Relaxed surfaces of MnAlGe (P4mm)

Miller indices refer to the conventional cell with roughly a = 2.8 Å, c = 6.0 Å. A slab's termination, or an adsorbate's site, needn't be the most stable one. Unless it was free, the lattice is the bulk crystal's, which may come from another functional.

A (001) slab (2 Al, 2 Ge and 2 Mn atoms, net moment 4.8 μB), relaxed in RPBE with the first 3 atoms held:
6
Lattice="2.8107 0 0 0 2.8107 0 0 0 23.5986" pbc="T T F"
Ge 1.405 1.405 5.719
Mn 0 0 7.621
Al 1.405 1.405 9.269
Ge 1.405 1.405 11.854
Mn 0 0 13.615
Al 1.405 1.405 15.345

A (001) slab with Cl added as an adsorbate (10 Al, 1 Cl, 10 Ge and 10 Mn atoms, net moment 21.9 μB), relaxed in RPBE with the first 15 atoms held:
31
Lattice="2.8107 5.6215 0 -5.6215 2.8107 0 0 0 23.5986" pbc="T T F"
Ge -1.405 1.405 5.719
Ge -4.216 4.216 5.719
Ge -1.405 4.216 5.719
Ge 1.405 4.216 5.719
Ge -1.405 7.027 5.719
Mn 0 0 7.621
Mn -2.811 2.811 7.621
Mn 0 2.811 7.621
Mn -2.811 5.621 7.621
Mn 0 5.621 7.621
Al -1.405 1.405 9.269
Al -4.216 4.216 9.269
Al -1.405 4.216 9.269
Al 1.405 4.216 9.269
Al -1.405 7.027 9.269
Ge -4.202 4.205 11.848
Ge -1.384 1.414 11.862
Ge -1.4 4.185 11.862
Ge 1.438 4.197 11.862
Ge -1.412 7.024 11.862
Mn 0.014 5.609 13.488
Mn -5.578 2.825 13.622
Mn -2.822 2.828 13.622
Mn 0.04 2.769 13.622
Mn -2.826 5.585 13.622
Al -1.452 1.386 15.233
Al -1.331 4.211 15.233
Al 1.413 4.264 15.233
Al -1.383 6.954 15.232
Al -4.201 4.204 15.377
Cl -4.21 4.21 17.566

A (001) slab with Cl added as an adsorbate (10 Al, 1 Cl, 10 Ge and 10 Mn atoms, net moment 22 μB), relaxed in RPBE with the first 15 atoms held:
31
Lattice="2.8107 5.6215 0 -5.6215 2.8107 0 0 0 23.5986" pbc="T T F"
Ge -1.405 1.405 5.719
Ge -4.216 4.216 5.719
Ge -1.405 4.216 5.719
Ge 1.405 4.216 5.719
Ge -1.405 7.027 5.719
Mn 0 0 7.621
Mn -2.811 2.811 7.621
Mn 0 2.811 7.621
Mn -2.811 5.621 7.621
Mn 0 5.621 7.621
Al -1.405 1.405 9.269
Al -4.216 4.216 9.269
Al -1.405 4.216 9.269
Al 1.405 4.216 9.269
Al -1.405 7.027 9.269
Ge -1.388 1.406 11.861
Ge -4.222 4.218 11.852
Ge -1.405 4.216 11.858
Ge 1.411 4.215 11.852
Ge -1.423 7.027 11.861
Mn -2.84 2.817 13.569
Mn 0.011 2.787 13.587
Mn -2.822 5.645 13.587
Mn 0.029 5.615 13.569
Mn 0 0 13.677
Al -1.405 4.216 15.181
Al -1.447 1.433 15.277
Al -4.209 4.247 15.289
Al 1.398 4.186 15.289
Al -1.363 6.999 15.277
Cl 1.405 2.811 17.3

A (001) slab with OH added as an adsorbate (10 Al, 10 Ge, 1 H, 10 Mn and 1 O atoms, net moment 21.6 μB), relaxed in RPBE with the first 15 atoms held:
32
Lattice="2.8107 5.6215 0 -5.6215 2.8107 0 0 0 23.5986" pbc="T T F"
Ge -1.405 1.405 5.719
Ge -4.216 4.216 5.719
Ge -1.405 4.216 5.719
Ge 1.405 4.216 5.719
Ge -1.405 7.027 5.719
Mn 0 0 7.621
Mn -2.811 2.811 7.621
Mn 0 2.811 7.621
Mn -2.811 5.621 7.621
Mn 0 5.621 7.621
Al -1.405 1.405 9.269
Al -4.216 4.216 9.269
Al -1.405 4.216 9.269
Al 1.405 4.216 9.269
Al -1.405 7.027 9.269
Ge -1.404 1.417 11.854
Ge -4.21 4.209 11.85
Ge -1.404 4.2 11.864
Ge 1.401 4.215 11.854
Ge -1.399 7.034 11.857
Mn -5.601 2.81 13.545
Mn -0.01 2.807 13.577
Mn -2.817 5.583 13.562
Mn 0.008 5.662 13.575
Mn -2.815 2.803 13.684
Al 1.417 4.218 15.196
Al -1.338 1.398 15.305
Al -4.279 4.217 15.305
Al -1.38 4.258 15.268
Al -1.44 6.979 15.305
O 0.001 1.443 16.732
H 0.004 0.659 17.316

A (001) slab (10 Al, 10 Ge and 10 Mn atoms, net moment 23.2 μB), relaxed in RPBE with the first 15 atoms held:
30
Lattice="2.8107 5.6215 0 -5.6215 2.8107 0 0 0 23.5986" pbc="T T F"
Ge -1.405 1.405 5.719
Ge -4.216 4.216 5.719
Ge -1.405 4.216 5.719
Ge 1.405 4.216 5.719
Ge -1.405 7.027 5.719
Mn 0 0 7.621
Mn -2.811 2.811 7.621
Mn 0 2.811 7.621
Mn -2.811 5.621 7.621
Mn 0 5.621 7.621
Al -1.405 1.405 9.269
Al -4.216 4.216 9.269
Al -1.405 4.216 9.269
Al 1.405 4.216 9.269
Al -1.405 7.027 9.269
Ge -1.405 1.405 11.855
Ge -4.217 4.216 11.855
Ge -1.406 4.216 11.855
Ge 1.405 4.216 11.855
Ge -1.406 7.027 11.855
Mn 0 0 13.602
Mn -2.812 2.811 13.602
Mn -0.001 2.812 13.602
Mn -2.811 5.621 13.601
Mn 0 5.623 13.601
Al -1.406 1.406 15.325
Al -4.217 4.217 15.325
Al -1.406 4.217 15.325
Al 1.405 4.217 15.325
Al -1.406 7.027 15.325
